Relaxed crystal structures

Sr7Hf(BO3)6 (R-3), relaxed in r2SCAN:
{"group": "R-3", "cell": {"a": 12.497, "c": 9.413}, "sites": [["Sr", "3a", 0, 0, 0], ["Sr", "18f", 0.0406, 0.4628, 0.316], ["Hf", "3b", 0, 0, 0.5], ["B", "18f", 0.0553, 0.1988, 0.2429], ["O", "18f", 0.0067, 0.7428, 0.7992], ["O", "18f", 0.0399, 0.1561, 0.3844], ["O", "18f", 0.0475, 0.8669, 0.1581]]}

Mg7Hf(BO3)6 (R-3), relaxed in r2SCAN:
{"group": "R-3", "cell": {"a": 10.906, "c": 9.283}, "sites": [["Mg", "3a", 0, 0, 0], ["Mg", "18f", -0.009, 0.4138, 0.3621], ["Hf", "3b", 0, 0, 0.5], ["B", "18f", 0.0584, 0.2, 0.246], ["O", "18f", 0.0461, 0.7646, 0.744], ["O", "18f", 0.1188, 0.1751, 0.3665], ["O", "18f", 0.0867, 0.8993, 0.1125]]}

Ca7Hf(BO3)6 (R-3), relaxed in r2SCAN:
{"group": "R-3", "cell": {"a": 11.931, "c": 9.561}, "sites": [["Ca", "3a", 0, 0, 0], ["Ca", "18f", 0.0193, 0.4256, 0.3559], ["Hf", "3b", 0, 0, 0.5], ["B", "18f", 0.0598, 0.1962, 0.2497], ["O", "18f", 0.0335, 0.7691, 0.7528], ["O", "18f", 0.0958, 0.1651, 0.3767], ["O", "18f", 0.0701, 0.8767, 0.1319]]}

Sr7Hf(BO3)6 (R-3), no spin, relaxed in r2SCAN:
{"group": "R-3", "cell": {"a": 12.497, "c": 9.413}, "sites": [["Sr", "3a", 0, 0, 0], ["Sr", "18f", 0.0406, 0.4628, 0.3161], ["Hf", "3b", 0, 0, 0.5], ["B", "18f", 0.0553, 0.1989, 0.243], ["O", "18f", 0.0068, 0.7429, 0.7991], ["O", "18f", 0.04, 0.1561, 0.3843], ["O", "18f", 0.0476, 0.8669, 0.158]]}

Ca7Zr(BO3)6 (R-3), relaxed in r2SCAN:
{"group": "R-3", "cell": {"a": 11.929, "c": 9.594}, "sites": [["Ca", "3a", 0, 0, 0], ["Ca", "18f", 0.0185, 0.4248, 0.3567], ["Zr", "3b", 0, 0, 0.5], ["B", "18f", 0.0599, 0.1965, 0.2493], ["O", "18f", 0.034, 0.7694, 0.7526], ["O", "18f", 0.0968, 0.1662, 0.3757], ["O", "18f", 0.0708, 0.8772, 0.1314]]}

Ba7Hf(BO3)6 (R-3), relaxed in r2SCAN:
{"group": "R-3", "cell": {"a": 13.137, "c": 9.677}, "sites": [["Ba", "3a", 0, 0, 0], ["Ba", "18f", 0.0392, 0.4669, 0.3084], ["Hf", "3b", 0, 0, 0.5], ["B", "18f", 0.0582, 0.1945, 0.2487], ["O", "18f", -0.0037, 0.746, 0.7957], ["O", "18f", 0.0375, 0.1484, 0.3847], ["O", "18f", 0.0435, 0.8654, 0.1685]]}
